Relaxed point defects in MgIr2O4 (Fd-3m)

Each is one defect in a periodic cell, named by the atoms that it adds and removes. Nearby atoms may have rearranged, and its site needn't be the most stable one. Unless it was free, the lattice is the bulk crystal's, which may come from another functional.

One O vacancy (Ir24Mg12O47, charge +1, atomic moments summing to 1 μB), loosely relaxed in r2SCAN:
83
Lattice="-8.6639 -4.332 4.332 -4.332 4.332 8.6639 -4.332 8.6639 -4.332" pbc="T T T"
Ir -4.326 6.52 -2.147
O -6.406 6.59 -2.053
O -10.749 4.279 -0.076
O -4.458 6.599 -0.064
O -6.412 8.591 -0.077
Ir -2.168 2.158 0.001
Ir -8.678 4.348 0.005
Ir -6.539 6.512 0.027
O -4.255 2.075 0.075
O -6.605 4.426 0.093
O -8.641 6.428 0.135
Mg -7.582 1.076 1.066
Mg -7.565 9.768 1.082
Mg -11.817 5.519 1.182
O -4.25 0.076 2.068
O -10.91 2.091 2.089
O -2.267 2.08 2.074
O -8.644 4.459 2.094
O -6.693 6.414 2.102
Ir -10.818 0.01 2.18
Ir -2.168 0.006 2.164
Ir -4.349 2.162 2.159
O -4.466 4.24 2.248
Ir -6.55 4.335 2.18
Ir -8.836 6.537 2.209
Ir -10.789 8.492 2.21
O -8.74 -0.09 2.263
O -6.432 2.255 2.27
O -13.075 4.278 2.25
O -8.741 8.583 2.292
Mg -5.424 -1.091 3.236
Mg -5.429 7.578 3.234
Mg -9.743 3.237 3.256
O -4.425 2.238 4.248
Ir -10.789 6.538 4.162
O -8.74 -2.1 4.258
O -10.735 -0.09 4.258
Ir -8.653 -0.028 4.345
O -6.437 4.208 4.257
Ir -12.994 4.348 4.321
Ir -4.349 4.321 4.332
O -8.742 6.62 4.257
O -10.708 8.584 4.258
O -8.578 2.046 4.421
Ir -6.497 2.12 4.351
O -10.905 4.459 4.355
O -12.863 6.428 4.358
Ir -8.636 8.694 4.363
O -6.562 8.774 4.427
O -8.557 10.762 4.441
O -6.567 0.026 4.464
Mg -11.933 1.076 5.417
Mg -7.568 5.397 5.431
Mg -11.917 9.769 5.434
O -10.898 6.413 6.306
O -8.535 0.027 6.432
O -6.565 1.964 6.434
Ir -10.818 4.335 6.449
O -12.905 4.425 6.394
O -4.251 4.407 6.408
O -8.571 8.774 6.437
Ir -8.648 2.121 6.502
Ir -12.973 6.512 6.46
O -10.729 2.255 6.566
O -8.742 4.209 6.561
O -15.052 6.589 6.592
O -6.416 6.588 6.583
O -13.075 8.591 6.587
Mg -9.762 -1.09 7.575
Mg -5.409 3.241 7.59
Mg -9.765 7.578 7.57
O -10.751 4.241 8.533
O -13.063 6.599 8.541
Ir -10.84 2.163 8.648
O -8.75 2.238 8.574
Ir -8.667 4.321 8.649
O -10.93 0.077 8.749
O -12.924 2.075 8.744
O -6.591 4.407 8.747
Ir -15.145 6.521 8.672
O -10.924 2.08 10.73
Ir -10.834 0.005 10.831
Ir -12.998 2.159 10.831

One Ir vacancy (Ir23Mg12O48, charge -3), loosely relaxed in r2SCAN:
83
Lattice="-8.6639 -4.332 4.332 -4.332 4.332 8.6639 -4.332 8.6639 -4.332" pbc="T T T"
Ir -4.327 6.481 -2.182
O -6.416 6.586 -2.086
O -10.761 4.276 -0.099
O -4.417 6.578 -0.056
O -6.394 8.584 -0.093
Ir -2.168 2.165 -0.002
Ir -8.675 4.332 0.013
Ir -6.496 6.496 -0.001
O -4.253 2.073 0.086
O -6.598 4.41 0.089
O -8.576 6.417 0.053
Mg -7.616 1.066 1.065
Mg -11.923 5.397 1.07
Mg -7.595 9.719 1.101
O -8.801 8.527 1.979
O -4.256 0.084 2.088
O -10.898 2.09 2.095
O -2.243 2.093 2.089
O -8.564 4.385 2.098
O -6.576 6.409 2.083
O -8.713 -0.099 2.247
Ir -2.162 -0.001 2.16
O -6.416 2.239 2.24
Ir -4.329 2.165 2.165
O -4.405 4.247 2.24
O -13.092 4.276 2.232
Ir -6.499 4.333 2.168
Ir -8.665 6.512 2.179
O -10.758 6.572 2.233
Ir -10.819 8.662 2.176
Mg -5.397 -1.066 3.284
Mg -9.733 3.264 3.26
Mg -5.432 7.607 3.264
O -8.751 -2.082 4.242
O -4.406 2.257 4.244
O -8.795 6.328 4.197
O -11.013 8.528 4.193
O -10.745 -0.1 4.279
Ir -8.662 -0.001 4.33
Ir -6.491 2.167 4.331
Ir -12.98 4.332 4.318
O -6.393 4.254 4.255
Ir -4.322 4.331 4.323
Ir -10.813 6.513 4.325
O -6.579 0.099 4.381
O -8.573 2.08 4.42
O -10.895 4.386 4.428
O -12.939 6.417 4.417
O -6.315 8.798 4.468
O -8.53 11 4.464
Mg -11.927 1.065 5.376
Mg -7.603 5.439 5.389
Mg -11.891 9.719 5.398
O -8.612 0.099 6.412
O -6.582 2.089 6.409
O -12.903 4.409 6.395
O -4.255 4.41 6.394
O -10.909 6.409 6.415
Ir -8.66 2.166 6.503
Ir -10.824 4.333 6.494
Ir -12.994 6.496 6.496
Ir -6.506 8.664 6.485
O -10.752 2.239 6.575
O -8.737 4.254 6.598
O -15.079 6.585 6.577
O -6.41 6.573 6.583
O -13.085 8.584 6.599
O -8.524 8.798 6.681
Mg -9.707 -1.065 7.596
Mg -5.39 3.224 7.604
Mg -9.729 7.607 7.56
O -8.749 2.257 8.587
O -10.752 4.247 8.588
O -13.049 6.577 8.575
O -10.904 0.084 8.738
O -12.906 2.074 8.739
Ir -10.828 2.166 8.661
Ir -8.67 4.331 8.669
O -6.598 4.409 8.738
Ir -15.176 6.481 8.666
O -10.904 2.092 10.749
Ir -10.832 -0.002 10.832
Ir -12.996 2.165 10.824

One Ir vacancy (Ir23Mg12O48, charge -2, atomic moments summing to 1 μB), loosely relaxed in r2SCAN:
83
Lattice="-8.6639 -4.332 4.332 -4.332 4.332 8.6639 -4.332 8.6639 -4.332" pbc="T T T"
Ir -4.327 6.475 -2.188
O -6.411 6.576 -2.088
O -10.762 4.26 -0.096
O -4.415 6.577 -0.069
O -6.394 8.582 -0.093
Ir -2.17 2.161 -0.002
Ir -8.676 4.331 0.013
Ir -6.496 6.497 -0.002
O -4.252 2.076 0.084
O -6.598 4.413 0.089
O -8.577 6.417 0.067
Mg -7.605 1.072 1.069
Mg -11.926 5.395 1.067
Mg -7.601 9.716 1.097
O -8.815 8.521 2.011
O -4.253 0.083 2.087
O -10.898 2.093 2.094
O -2.244 2.082 2.085
O -8.568 4.403 2.098
O -6.581 6.42 2.084
O -8.718 -0.098 2.247
Ir -2.164 -0.005 2.158
O -6.415 2.249 2.245
Ir -4.329 2.164 2.163
O -4.408 4.247 2.242
O -13.089 4.26 2.231
Ir -6.498 4.337 2.17
Ir -8.665 6.519 2.185
O -10.758 6.57 2.234
Ir -10.819 8.66 2.174
Mg -5.401 -1.074 3.274
Mg -9.732 3.268 3.262
Mg -5.429 7.611 3.269
O -8.751 -2.082 4.242
O -4.409 2.256 4.244
O -8.802 6.362 4.189
O -10.98 8.522 4.178
O -10.746 -0.098 4.275
Ir -8.662 0 4.331
Ir -6.492 2.168 4.333
Ir -12.98 4.331 4.317
O -6.397 4.254 4.254
Ir -4.324 4.332 4.326
Ir -10.806 6.52 4.326
O -6.578 0.096 4.386
O -8.574 2.081 4.418
O -10.895 4.403 4.425
O -12.925 6.417 4.416
O -6.344 8.805 4.483
O -8.521 10.964 4.472
Mg -11.923 1.071 5.388
Mg -7.603 5.441 5.389
Mg -11.895 9.716 5.391
O -8.606 0.096 6.415
O -6.579 2.079 6.413
O -12.903 4.413 6.395
O -4.254 4.408 6.399
O -10.908 6.42 6.41
Ir -8.66 2.168 6.501
Ir -10.822 4.337 6.496
Ir -12.994 6.497 6.497
Ir -6.506 8.667 6.486
O -10.748 2.249 6.577
O -8.738 4.254 6.594
O -15.081 6.575 6.582
O -6.412 6.584 6.581
O -13.085 8.582 6.598
O -8.509 8.805 6.649
Mg -9.718 -1.073 7.593
Mg -5.388 3.221 7.604
Mg -9.723 7.611 7.563
O -8.749 2.256 8.584
O -10.751 4.247 8.585
O -13.062 6.577 8.578
O -10.905 0.083 8.74
O -12.908 2.076 8.74
Ir -10.829 2.165 8.663
Ir -8.667 4.332 8.668
O -6.594 4.408 8.738
Ir -15.18 6.475 8.665
O -10.908 2.082 10.748
Ir -10.834 -0.006 10.829
Ir -12.996 2.161 10.823

One interstitial O atom (Ir24Mg12O49, charge -2), loosely relaxed in r2SCAN:
85
Lattice="-8.6639 -4.332 4.332 -4.332 4.332 8.6639 -4.332 8.6639 -4.332" pbc="T T T"
Ir -4.322 6.57 -2.127
O -6.42 6.623 -1.989
O -10.574 4.236 -0.209
Ir -8.552 4.254 -0.144
Ir -2.144 2.143 -0.003
O -6.47 4.382 -0.022
Ir -6.561 6.473 0.047
O -4.492 6.471 -0.03
O -6.573 8.567 -0.011
O -4.224 2.086 0.06
O -8.633 6.351 0.113
Mg -12.061 4.984 0.939
Mg -7.532 9.943 1.039
Mg -7.621 1.044 1.123
O -8.376 4.13 1.847
O -4.306 0.077 2.139
O -10.901 2.108 2.095
O -2.22 2.108 2.087
Ir -4.298 2.159 2.149
Ir -6.382 4.249 2.063
O -6.638 6.326 2.127
Ir -2.223 0.01 2.221
O -6.366 2.116 2.226
O -4.311 4.233 2.224
O -8.775 -0.107 2.278
O -10.677 5.393 2.322
Ir -8.776 6.074 2.258
O -13.205 4.247 2.425
O -8.857 9.774 2.373
Mg -9.757 3.518 3.244
Mg -5.446 -1.088 3.339
Mg -5.526 7.518 3.304
O -9.752 7.637 3.25
O -6.299 4.243 4.089
O -10.578 9.799 4.085
O -10.721 -0.097 4.228
O -4.424 2.28 4.178
O -8.841 5.38 4.158
Ir -10.74 6.08 4.224
O -8.716 -2.106 4.283
Ir -8.648 0.005 4.348
Ir -6.517 2.233 4.317
Ir -4.279 4.335 4.301
Ir -8.689 9.061 4.265
O -8.599 2.119 4.398
Ir -13.141 4.26 4.446
O -12.883 6.363 4.365
O -6.618 8.769 4.424
O -6.584 0.118 4.452
O -11.15 4.134 4.626
O -8.361 11.697 4.635
Mg -11.878 1.052 5.379
Mg -11.92 9.932 5.424
Mg -7.445 4.99 5.557
O -6.789 3.044 6.209
O -8.507 0.127 6.411
O -4.177 4.409 6.38
O -10.866 6.337 6.357
Ir -12.947 6.476 6.439
O -12.996 8.574 6.419
O -8.576 8.778 6.351
Ir -6.42 0.407 6.523
Ir -8.692 2.244 6.482
O -13.025 4.385 6.529
Ir -6.511 8.659 6.487
O -10.785 2.128 6.636
Ir -10.941 4.257 6.619
O -6.431 6.548 6.565
O -14.98 6.62 6.577
O -8.916 4.255 6.699
Mg -9.642 -1.075 7.534
Mg -9.684 7.529 7.464
Mg -5.391 2.966 7.57
O -13.034 6.46 8.51
O -8.817 2.284 8.575
O -10.855 0.075 8.688
Ir -10.848 2.16 8.7
O -10.773 4.232 8.691
Ir -8.693 4.34 8.717
Ir -15.132 6.562 8.674
O -12.936 2.079 8.775
O -6.618 4.42 8.815
Ir -10.769 0.007 10.774
O -10.911 2.1 10.778
Ir -13.001 2.138 10.856

One interstitial O atom (Ir24Mg12O49, charge -1, atomic moments summing to 1 μB), loosely relaxed in r2SCAN:
85
Lattice="-8.6639 -4.332 4.332 -4.332 4.332 8.6639 -4.332 8.6639 -4.332" pbc="T T T"
Ir -4.33 6.563 -2.152
O -6.422 6.623 -1.992
O -10.575 4.23 -0.21
Ir -8.555 4.25 -0.137
O -4.483 6.456 -0.056
Ir -2.146 2.143 -0.005
O -6.474 4.376 -0.017
Ir -6.554 6.465 0.042
O -6.561 8.561 -0.008
O -4.226 2.079 0.065
O -8.627 6.348 0.111
Mg -12.057 5.006 0.938
Mg -7.536 9.932 1.045
Mg -7.621 1.036 1.121
O -8.38 4.146 1.857
O -4.304 0.078 2.136
O -10.911 2.105 2.083
O -2.227 2.107 2.082
Ir -6.384 4.242 2.066
O -6.631 6.316 2.122
Ir -2.222 0.012 2.224
Ir -4.301 2.158 2.151
O -4.316 4.23 2.224
O -8.78 -0.105 2.279
O -6.371 2.098 2.253
O -10.674 5.419 2.321
Ir -8.769 6.087 2.254
O -13.204 4.234 2.42
O -8.879 9.788 2.385
Mg -9.753 3.521 3.243
Mg -5.446 -1.09 3.335
Mg -5.519 7.514 3.301
O -9.757 7.665 3.251
O -6.299 4.232 4.089
O -10.589 9.811 4.096
O -10.715 -0.101 4.215
O -4.42 2.276 4.182
O -8.837 5.407 4.157
Ir -10.74 6.087 4.226
O -8.719 -2.103 4.277
Ir -8.648 0 4.346
Ir -6.505 2.229 4.335
Ir -4.278 4.333 4.3
Ir -8.699 9.102 4.28
O -8.587 2.116 4.407
Ir -13.131 4.251 4.44
O -12.881 6.351 4.369
O -6.637 8.767 4.413
O -6.581 0.114 4.471
O -11.137 4.144 4.617
O -8.359 11.725 4.635
Mg -11.874 1.039 5.374
Mg -11.934 9.928 5.444
Mg -7.442 5.011 5.553
O -6.787 3.077 6.206
O -8.581 8.771 6.348
O -8.513 0.117 6.412
O -4.174 4.414 6.376
O -10.871 6.316 6.363
Ir -12.951 6.465 6.441
O -12.999 8.563 6.431
Ir -6.448 0.454 6.531
Ir -8.661 2.231 6.49
O -13.012 4.376 6.521
Ir -6.514 8.656 6.48
O -10.743 2.099 6.625
Ir -10.929 4.241 6.614
O -14.984 6.622 6.573
O -6.431 6.551 6.564
O -8.906 4.235 6.697
Mg -9.654 -1.087 7.544
Mg -9.691 7.517 7.471
Mg -5.404 3.019 7.585
O -13.054 6.452 8.513
O -8.81 2.277 8.576
O -10.858 0.076 8.69
Ir -10.842 2.157 8.694
O -10.77 4.228 8.682
Ir -8.694 4.335 8.717
Ir -15.149 6.56 8.665
O -12.928 2.076 8.77
O -6.62 4.42 8.819
Ir -10.768 0.009 10.772
Ir -13 2.141 10.85
O -10.913 2.103 10.768

One interstitial O atom (Ir24Mg12O49, charge -3, atomic moments summing to 0.9 μB), loosely relaxed in r2SCAN:
85
Lattice="-8.6639 -4.332 4.332 -4.332 4.332 8.6639 -4.332 8.6639 -4.332" pbc="T T T"
Ir -4.32 6.575 -2.117
O -6.425 6.631 -1.985
O -10.563 4.253 -0.218
Ir -8.545 4.261 -0.147
Ir -2.141 2.141 -0.002
O -6.461 4.387 -0.033
O -4.502 6.479 -0.017
O -6.583 8.582 -0.003
O -4.222 2.093 0.055
O -8.639 6.359 0.113
Ir -6.568 6.481 0.05
Mg -12.062 4.965 0.932
Mg -7.624 1.07 1.127
Mg -7.553 9.941 1.062
O -8.367 4.057 1.841
O -4.31 0.089 2.145
O -10.9 2.106 2.094
O -2.212 2.114 2.088
Ir -4.29 2.175 2.145
Ir -6.376 4.258 2.053
O -6.647 6.334 2.128
Ir -2.223 0.017 2.226
O -6.351 2.133 2.208
O -4.299 4.251 2.216
O -8.761 -0.105 2.271
O -10.679 5.347 2.318
Ir -8.787 6.051 2.256
O -13.211 4.256 2.431
O -8.873 9.743 2.386
Mg -9.755 3.508 3.241
O -9.768 7.586 3.231
Mg -5.541 7.528 3.308
Mg -5.451 -1.075 3.352
O -6.29 4.263 4.078
O -10.592 9.756 4.102
O -10.725 -0.1 4.235
O -4.415 2.291 4.173
O -8.844 5.341 4.153
Ir -10.741 6.052 4.21
O -8.713 -2.109 4.282
Ir -8.651 0.01 4.343
Ir -6.514 2.248 4.299
Ir -4.275 4.345 4.297
Ir -8.678 9.037 4.302
O -6.593 0.133 4.44
O -8.596 2.119 4.398
Ir -13.143 4.261 4.45
O -12.883 6.361 4.357
O -6.599 8.781 4.437
O -11.154 4.053 4.63
O -8.361 11.706 4.634
Mg -11.869 1.074 5.37
Mg -11.92 9.937 5.428
Mg -7.442 4.978 5.554
O -6.784 3.054 6.211
O -10.865 6.336 6.348
O -8.541 0.136 6.401
O -4.174 4.41 6.374
Ir -12.944 6.482 6.428
O -12.992 8.584 6.41
O -8.559 8.784 6.386
Ir -6.456 0.39 6.521
Ir -8.697 2.251 6.481
O -13.028 4.387 6.533
Ir -6.503 8.664 6.491
O -10.789 2.134 6.645
Ir -10.942 4.258 6.621
O -6.429 6.543 6.566
O -14.977 6.631 6.57
O -8.918 4.266 6.704
Mg -9.637 -1.071 7.538
Mg -9.684 7.53 7.451
Mg -5.399 2.908 7.583
O -13.011 6.477 8.495
O -8.82 2.293 8.58
O -10.848 0.088 8.682
Ir -10.849 2.175 8.705
O -10.779 4.251 8.698
Ir -8.698 4.346 8.719
Ir -15.11 6.573 8.675
O -12.938 2.091 8.773
O -6.622 4.415 8.82
Ir -10.766 0.016 10.77
O -10.907 2.112 10.783
Ir -12.997 2.139 10.854

One interstitial Mg atom (Ir24Mg13O48, charge +2), loosely relaxed in r2SCAN:
85
Lattice="-8.6639 -4.332 4.332 -4.332 4.332 8.6639 -4.332 8.6639 -4.332" pbc="T T T"
Ir -2.193 4.335 -2.145
Ir -4.346 6.519 -2.147
O -6.434 6.593 -2.078
O -10.725 4.321 -0.067
O -4.451 6.61 -0.065
Ir -2.193 2.154 0.009
Ir -8.645 4.404 0.02
Ir -6.499 6.521 0.008
O -8.647 6.602 0.009
O -6.56 8.663 -0.004
O -4.276 2.06 0.123
O -6.562 4.466 0.087
Mg -7.578 1.068 1.09
Mg -11.943 5.434 1.093
Mg -7.289 10.018 1.336
O -2.255 2.075 2.097
O -8.578 4.466 2.101
O -6.58 6.426 2.083
O -8.653 8.67 2.116
O -8.782 -0.128 2.215
O -4.33 -0.004 2.215
Ir -2.184 0.002 2.181
O -10.938 2.082 2.162
Ir -4.338 2.149 2.169
O -6.413 2.249 2.249
O -4.416 4.2 2.236
Ir -6.497 4.337 2.167
Ir -8.653 6.519 2.164
O -10.739 6.593 2.234
O -13.121 4.271 2.283
Mg -5.597 -1.434 2.946
Mg -5.419 7.602 3.248
Mg -9.75 3.261 3.264
O -8.781 -2.106 4.191
O -6.429 4.201 4.249
O -8.729 6.608 4.21
O -10.71 8.598 4.199
O -10.711 -0.103 4.26
Ir -8.644 -0.03 4.295
O -6.462 -0.008 4.318
Mg -4.384 0.03 4.342
Ir -6.497 2.146 4.324
O -4.327 2.086 4.334
Ir -4.348 4.268 4.318
Ir -10.811 6.516 4.319
Ir -8.636 8.698 4.308
O -8.541 2.059 4.391
Ir -13.019 4.367 4.36
O -10.961 4.441 4.4
O -6.555 8.807 4.438
O -8.53 10.778 4.438
O -12.891 6.448 4.465
Mg -11.914 1.075 5.396
Mg -7.602 5.404 5.414
Mg -11.889 9.753 5.377
O -8.535 0.066 6.373
O -6.567 2.074 6.407
O -4.262 4.362 6.396
O -12.894 4.476 6.443
O -10.836 6.414 6.391
O -8.601 8.774 6.37
Ir -6.481 0.001 6.474
Ir -8.653 2.15 6.474
O -10.724 2.256 6.495
Ir -10.814 4.337 6.474
O -8.74 4.225 6.622
Ir -12.896 6.562 6.557
O -6.512 6.589 6.603
O -13.064 8.658 6.602
O -14.894 6.699 6.768
Mg -9.721 -1.086 7.565
Mg -5.427 3.243 7.605
Mg -9.732 7.594 7.581
Ir -10.897 2.119 8.557
O -8.803 2.224 8.556
O -10.779 4.205 8.551
O -13.017 6.69 8.643
O -10.933 0.029 8.736
O -12.982 1.987 8.679
Ir -8.696 4.305 8.683
O -6.618 4.4 8.787
Ir -15.103 6.561 8.764
O -11.123 2.004 10.553
Ir -10.832 0.016 10.832
Ir -13.113 2.12 10.765

One interstitial Ir atom (Ir25Mg12O48, charge +1), loosely relaxed in r2SCAN:
85
Lattice="-8.6639 -4.332 4.332 -4.332 4.332 8.6639 -4.332 8.6639 -4.332" pbc="T T T"
Ir -4.327 6.494 -2.201
O -6.399 6.541 -2.132
O -6.311 8.474 -0.257
O -4.387 6.604 -0.128
Ir -2.296 2.11 -0.038
O -10.699 4.313 -0.034
Ir -8.627 4.378 0.029
Ir -6.447 6.461 -0.047
O -6.556 4.393 0.13
O -8.53 6.443 0.082
O -4.387 2.038 0.16
Mg -11.939 5.458 1.035
Mg -7.64 1.069 1.108
Mg -6.682 9.68 1.166
O -2.28 2.005 2.014
O -6.511 6.353 2.048
Ir -2.138 -0.061 2.065
O -4.22 0.031 2.068
O -10.928 2.058 2.107
O -8.602 4.462 2.11
Ir -8.553 6.566 2.148
O -13.031 4.242 2.194
Ir -6.477 4.298 2.192
O -10.681 6.576 2.221
O -8.845 -0.082 2.253
Ir -4.291 2.102 2.261
O -6.419 2.222 2.259
O -4.41 4.167 2.328
O -7.971 8.544 2.29
Mg -9.836 3.304 3.224
Mg -5.423 -1.006 3.332
Mg -5.427 7.564 3.259
O -8.878 -2.074 4.246
O -11.006 -0.151 4.237
O -3.627 2.28 4.226
O -8.665 6.605 4.222
O -10.622 8.618 4.163
Ir -8.927 -0.005 4.342
Ir -6.642 2.084 4.253
O -6.375 4.15 4.283
Ir -12.955 4.351 4.266
Ir -10.747 6.533 4.302
Ir -8.54 8.697 4.273
O -6.915 0.003 4.354
Ir -4.275 4.256 4.404
O -10.899 4.488 4.442
O -12.874 6.466 4.39
O -8.503 10.762 4.411
O -8.887 2.066 4.468
O -6.469 8.812 4.452
Mg -11.901 9.757 5.339
Mg -12.032 1.066 5.436
Mg -7.604 5.348 5.412
Ir -4.824 1.223 5.563
Ir -6.632 -0.083 6.441
O -8.978 0.13 6.379
O -7.058 2.002 6.355
O -13.025 4.474 6.373
O -10.812 6.434 6.357
O -8.668 8.755 6.362
Ir -8.992 2.151 6.491
Ir -10.914 4.374 6.51
O -4.188 4.447 6.473
Ir -12.891 6.585 6.508
Ir -6.581 8.647 6.498
O -11.079 2.315 6.649
O -8.858 4.24 6.58
O -6.484 6.559 6.555
O -12.996 8.648 6.611
Ir -15.102 8.762 6.561
O -14.892 6.752 6.701
Mg -5.401 3.135 7.466
Mg -9.917 -1.119 7.625
Mg -9.746 7.583 7.595
O -8.867 2.23 8.57
O -10.84 4.271 8.59
O -6.648 4.346 8.643
O -13.005 6.639 8.59
Ir -10.951 2.203 8.71
Ir -8.741 4.301 8.663
Ir -15.084 6.559 8.711
O -10.904 0.157 8.831
O -13.034 2.017 8.779
Ir -13.053 2.167 10.85
O -10.961 2.163 10.786

O in place of one Mg atom (Ir24Mg11O49, charge +2), loosely relaxed in r2SCAN:
84
Lattice="-8.6639 -4.332 4.332 -4.332 4.332 8.6639 -4.332 8.6639 -4.332" pbc="T T T"
Ir -4.342 6.481 -2.163
O -6.431 6.57 -2.068
O -10.599 4.103 -0.251
O -4.434 6.574 -0.075
O -6.43 8.558 -0.081
Ir -2.189 2.177 -0.006
Ir -8.64 4.328 -0.012
Ir -6.505 6.482 0.009
O -4.284 2.058 0.101
O -6.545 4.409 0.101
O -8.582 6.4 0.093
Mg -7.567 1.079 1.072
Mg -7.584 9.747 1.073
O -11.884 5.393 1.195
O -4.306 0.056 2.092
O -10.933 2.09 2.058
O -2.269 2.059 2.067
O -8.562 4.437 2.064
O -6.55 6.399 2.082
O -8.757 -0.068 2.232
Ir -2.201 -0.012 2.169
Ir -4.343 2.139 2.173
O -4.408 4.216 2.249
Ir -6.488 4.326 2.171
Ir -8.641 6.507 2.167
O -6.417 2.245 2.258
O -8.742 8.597 2.259
O -13.239 4.106 2.393
O -10.6 6.745 2.392
Mg -9.809 3.328 3.184
Mg -5.4 7.567 3.249
Mg -5.485 -1.143 3.299
O -8.897 -1.908 4.092
O -10.759 -0.066 4.231
O -10.729 8.599 4.248
Ir -8.674 0.046 4.316
Ir -6.506 2.176 4.336
O -4.429 2.241 4.25
O -6.4 4.243 4.256
Ir -4.316 4.318 4.32
O -8.737 6.6 4.252
Ir -8.654 8.673 4.335
O -6.6 0.098 4.423
O -8.589 2.154 4.401
Ir -13.003 4.327 4.352
O -10.928 4.439 4.43
O -12.895 6.4 4.411
Ir -10.822 6.509 4.352
O -6.579 8.716 4.414
O -8.568 10.75 4.426
Mg -11.917 1.079 5.424
Mg -7.575 5.41 5.415
Mg -11.918 9.747 5.407
O -8.567 0.098 6.39
O -6.571 2.138 6.418
O -12.89 4.408 6.444
O -4.235 4.434 6.395
O -10.908 6.4 6.442
O -8.576 8.72 6.41
Ir -6.492 0.037 6.498
Ir -8.653 2.176 6.485
Ir -10.82 4.326 6.504
Ir -12.981 6.481 6.487
Ir -6.503 8.677 6.486
O -10.73 2.244 6.574
O -8.735 4.243 6.59
O -15.059 6.571 6.56
O -6.417 6.606 6.573
O -13.074 8.558 6.562
Mg -9.686 -1.149 7.501
Mg -5.364 3.317 7.628
Mg -9.739 7.569 7.59
Ir -10.817 2.137 8.645
O -8.738 2.241 8.56
O -10.74 4.214 8.582
Ir -15.156 6.48 8.648
O -13.069 6.575 8.558
O -10.897 0.054 8.68
O -12.888 2.058 8.706
Ir -8.669 4.318 8.672
O -6.594 4.435 8.758
O -10.923 2.06 10.722
Ir -10.824 -0.011 10.789
Ir -12.996 2.176 10.8

O in place of one Mg atom (Ir24Mg11O49, charge -2), loosely relaxed in r2SCAN:
84
Lattice="-8.6639 -4.332 4.332 -4.332 4.332 8.6639 -4.332 8.6639 -4.332" pbc="T T T"
Ir -4.373 6.435 -2.146
O -6.47 6.52 -2.053
O -10.633 4.177 -0.217
O -4.431 6.554 -0.053
Ir -2.171 2.178 0.003
Ir -8.644 4.316 -0.028
Ir -6.506 6.469 0.028
O -6.452 8.549 -0.037
O -4.306 2.058 0.116
O -6.516 4.399 0.107
O -8.581 6.4 0.089
Mg -7.579 1.088 1.07
Mg -7.596 9.759 1.098
O -12.679 4.865 1.266
O -4.369 0.062 2.105
O -2.303 2.033 2.087
O -10.948 2.078 2.068
O -8.568 4.432 2.055
O -6.53 6.394 2.093
Ir -2.274 -0.055 2.211
O -8.763 -0.037 2.215
Ir -4.37 2.143 2.184
O -4.41 4.223 2.242
Ir -6.495 4.326 2.178
Ir -8.661 6.512 2.168
O -6.451 2.238 2.265
O -13.284 4.083 2.329
O -10.661 6.707 2.31
O -8.724 8.601 2.271
Mg -9.795 3.314 3.184
Mg -5.405 7.565 3.25
Mg -5.516 -1.146 3.32
O -8.828 -1.932 4.122
O -10.767 -0.062 4.234
Ir -8.679 0.058 4.305
O -4.417 2.236 4.268
Ir -13.016 4.319 4.335
O -6.4 4.284 4.267
Ir -4.309 4.322 4.316
Ir -10.822 6.509 4.316
O -8.732 6.574 4.26
O -10.723 8.595 4.264
Ir -8.647 8.65 4.34
O -6.599 0.137 4.431
O -8.581 2.207 4.415
Ir -6.5 2.209 4.362
O -10.936 4.428 4.407
O -12.905 6.398 4.399
O -6.571 8.702 4.415
O -8.565 10.711 4.444
Mg -11.914 1.064 5.425
Mg -7.573 5.415 5.428
Mg -11.922 9.731 5.389
O -8.557 0.135 6.386
O -12.907 4.396 6.413
O -4.208 4.457 6.384
O -10.911 6.388 6.445
O -8.576 8.677 6.421
Ir -6.477 0.053 6.511
O -10.735 2.232 6.544
Ir -8.637 2.205 6.497
O -6.549 2.213 6.453
Ir -10.832 4.321 6.484
Ir -12.983 6.476 6.478
O -13.043 8.543 6.544
Ir -6.501 8.667 6.49
O -8.749 4.283 6.597
O -15.057 6.562 6.555
O -6.423 6.598 6.577
Mg -9.677 -1.155 7.459
Mg -9.75 7.549 7.595
Mg -5.248 3.46 7.781
O -13.058 6.561 8.549
O -10.886 0.056 8.631
Ir -10.819 2.139 8.623
O -8.737 2.239 8.579
O -10.787 4.228 8.567
Ir -15.153 6.505 8.645
O -12.884 2.057 8.668
Ir -8.708 4.325 8.681
O -6.662 4.432 8.802
O -10.916 2.068 10.699
Ir -10.797 -0.014 10.784
Ir -12.998 2.201 10.798
